Relaxed crystal structures

InNbI8 (Cmcm), relaxed in r2SCAN+rVV10:
{"group": "Cmcm", "cell": {"a": 8.992, "b": 19.812, "c": 9.276}, "sites": [["In", "4c", 0, 0.1855, 0.25], ["Nb", "4c", 0, 0.3938, 0.25], ["I", "8f", 0, 0.1069, 0.013], ["I", "8f", 0, 0.3692, 0.5364], ["I", "8g", 0.22, 0.4802, 0.25], ["I", "8g", 0.2319, 0.2779, 0.25]]}

RuNbI6 (F222), relaxed in r2SCAN+rVV10:
{"group": "F222", "cell": {"a": 8.179, "b": 11.241, "c": 23.429}, "sites": [["Nb", "8g", 0, 0, 0.067], ["Ru", "8h", 0.25, 0.25, 0.1671], ["I", "8e", 0.2698, 0, 0], ["I", "8j", 0.0319, 0.25, 0.25], ["I", "16k", 0.0045, 0.2451, 0.0873], ["I", "16k", 0.2405, 0.0094, 0.1611]]}

MgNbI6 (F222), relaxed in r2SCAN+rVV10:
{"group": "F222", "cell": {"a": 8.366, "b": 11.382, "c": 24.482}, "sites": [["Nb", "8g", 0, 0, 0.0678], ["Mg", "8h", 0.25, 0.25, 0.1762], ["I", "8e", 0.2616, 0, 0], ["I", "8j", -0.0024, 0.25, 0.25], ["I", "16k", -0.0046, 0.2393, 0.0799], ["I", "16k", 0.2386, 0.0033, 0.1547]]}

Ta2NbI7 (I4/mmm), relaxed in r2SCAN+rVV10:
{"group": "I4/mmm", "cell": {"a": 10.902, "c": 11.76}, "sites": [["Ta", "8i", 0.2004, 0, 0], ["Nb", "4e", 0, 0, 0.1519], ["I", "8h", 0.2516, 0.2516, 0], ["I", "16n", 0, 0.2441, 0.2337], ["I", "4c", 0, 0.5, 0]]}

Ta2NbI7 (Immm), no spin, relaxed in r2SCAN+rVV10:
{"group": "Immm", "cell": {"a": 10.889, "b": 10.854, "c": 11.821}, "sites": [["Ta", "4i", 0, 0, 0.1501], ["Ta", "4e", 0.2014, 0, 0], ["Nb", "4g", 0, 0.2021, 0], ["I", "8n", 0.2534, 0.2521, 0], ["I", "8l", 0, 0.2422, 0.2354], ["I", "8m", 0.2429, 0, 0.2329], ["I", "2b", 0.5, 0, 0], ["I", "2d", 0, 0.5, 0]]}

NbI4 (Cc), relaxed in r2SCAN+rVV10:
{"group": "Cc", "cell": {"a": 8.112, "b": 26.874, "c": 7.579, "beta": 120.25}, "sites": [["Nb", "4a", 0.892, 0.9274, 0], ["Nb", "4a", 0.0953, 0.8211, -0.01], ["I", "4a", 0.2694, 0.898, 0.2614], ["I", "4a", 0.7339, 0.8531, 0.7224], ["I", "4a", 0.0419, 0.0204, 0.2818], ["I", "4a", 0.4832, 0.7692, 0.2251], ["I", "4a", 0.5599, 0.979, 0.7744], ["I", "4a", 0.7841, 0.8949, 0.2563], ["I", "4a", 0.0058, 0.771, 0.2333], ["I", "4a", 0.2494, 0.8516, 0.7637]]}

NbI4 (Cc), relaxed in r2SCAN+rVV10:
{"group": "Cc", "cell": {"a": 8.137, "b": 13.137, "c": 13.397, "beta": 91.8}, "sites": [["Nb", "4a", 0, 0.1232, 0], ["Nb", "4a", 0.2237, 0.1282, 0.2113], ["I", "4a", 0.2001, 0.2356, 0.8927], ["I", "4a", 0.2341, 0.013, 0.5626], ["I", "4a", 0.2229, 0.2611, 0.3944], ["I", "4a", 0.2443, 0.4915, 0.5578], ["I", "4a", 0.4508, 0.2509, 0.141], ["I", "4a", 0.4532, 0.0109, 0.3127], ["I", "4a", 0.4683, 0.2414, 0.6526], ["I", "4a", 0.4717, 0.4842, 0.8149]]}

NbI4 (Cc), relaxed in r2SCAN:
{"group": "Cc", "cell": {"a": 8.378, "b": 27.135, "c": 7.754, "beta": 120.53}, "sites": [["Nb", "4a", 0.892, 0.9268, 0], ["Nb", "4a", 0.0874, 0.8207, -0.0122], ["I", "4a", 0.2586, 0.8962, 0.2595], ["I", "4a", 0.7378, 0.8542, 0.7244], ["I", "4a", 0.0446, 0.0194, 0.3017], ["I", "4a", 0.4692, 0.7682, 0.2198], ["I", "4a", 0.5725, 0.9793, 0.783], ["I", "4a", 0.7879, 0.8943, 0.2513], ["I", "4a", 0.0008, 0.7701, 0.2238], ["I", "4a", 0.239, 0.8506, 0.7694]]}

NbI4 (P21/c), relaxed in r2SCAN+rVV10:
{"group": "P2_1/c", "cell": {"a": 8.174, "b": 13.404, "c": 7.788, "beta": 122.92}, "sites": [["Nb", "4e", 0.9027, 0.892, 0.9908], ["I", "4e", 1.0042, 0.0411, 0.2749], ["I", "4e", 0.7498, 0.7876, 0.2253], ["I", "4e", 0.2335, 0.7921, 0.2306], ["I", "4e", 0.527, 0.9541, 0.7655]]}

RhNbI7 (C2/m), relaxed in r2SCAN+rVV10:
{"group": "C2/m", "cell": {"a": 6.919, "b": 26.781, "c": 6.511, "beta": 88.13}, "sites": [["Nb", "4g", 0, 0.0617, 0], ["Rh", "4h", 0, 0.2123, 0.5], ["I", "4i", 0.1763, 0, 0.2733], ["I", "8j", 0.6794, 0.0736, 0.2366], ["I", "8j", 0.1762, 0.1435, 0.2463], ["I", "8j", 0.6826, 0.2174, 0.2771]]}

ScNbI7 (C2/m), relaxed in r2SCAN+rVV10:
{"group": "C2/m", "cell": {"a": 7.125, "b": 27.687, "c": 6.665, "beta": 89.58}, "sites": [["Nb", "4g", 0, 0.0593, 0], ["Sc", "4h", 0, 0.2107, 0.5], ["I", "4i", 0.1762, 0, 0.2704], ["I", "8j", 0.6907, 0.0705, 0.2287], ["I", "8j", 0.1707, 0.1385, 0.2428], ["I", "8j", 0.673, 0.2147, 0.2558]]}

Nb2I7Br (Pc), no spin, relaxed in r2SCAN+rVV10:
{"group": "Pc", "cell": {"a": 8.09, "b": 13.347, "c": 7.771, "beta": 122.95}, "sites": [["Nb", "2a", 0.9027, 0.6417, 0.9908], ["Nb", "2a", 0.0996, 0.8575, 0.0094], ["I", "2a", 0.0082, 0.7906, 0.2779], ["I", "2a", 0.9994, 0.7076, 0.7259], ["I", "2a", 0.7478, 0.538, 0.2245], ["I", "2a", 0.2524, 0.9612, 0.7718], ["I", "2a", 0.2375, 0.5408, 0.2296], ["I", "2a", 0.763, 0.9552, 0.767], ["Br", "2a", 0.5546, 0.6999, 0.7819], ["I", "2a", 0.4794, 0.7951, 0.2354]]}

NbI3Br (P21/c), relaxed in r2SCAN+rVV10:
{"group": "P2_1/c", "cell": {"a": 7.98, "b": 13.282, "c": 7.762, "beta": 123.03}, "sites": [["Nb", "4e", 0.8996, 0.8923, 0.9904], ["I", "4e", 0.0039, 0.0423, 0.2765], ["I", "4e", 0.745, 0.7896, 0.2283], ["I", "4e", 0.2412, 0.7937, 0.2332], ["Br", "4e", 0.5461, 0.9505, 0.7808]]}
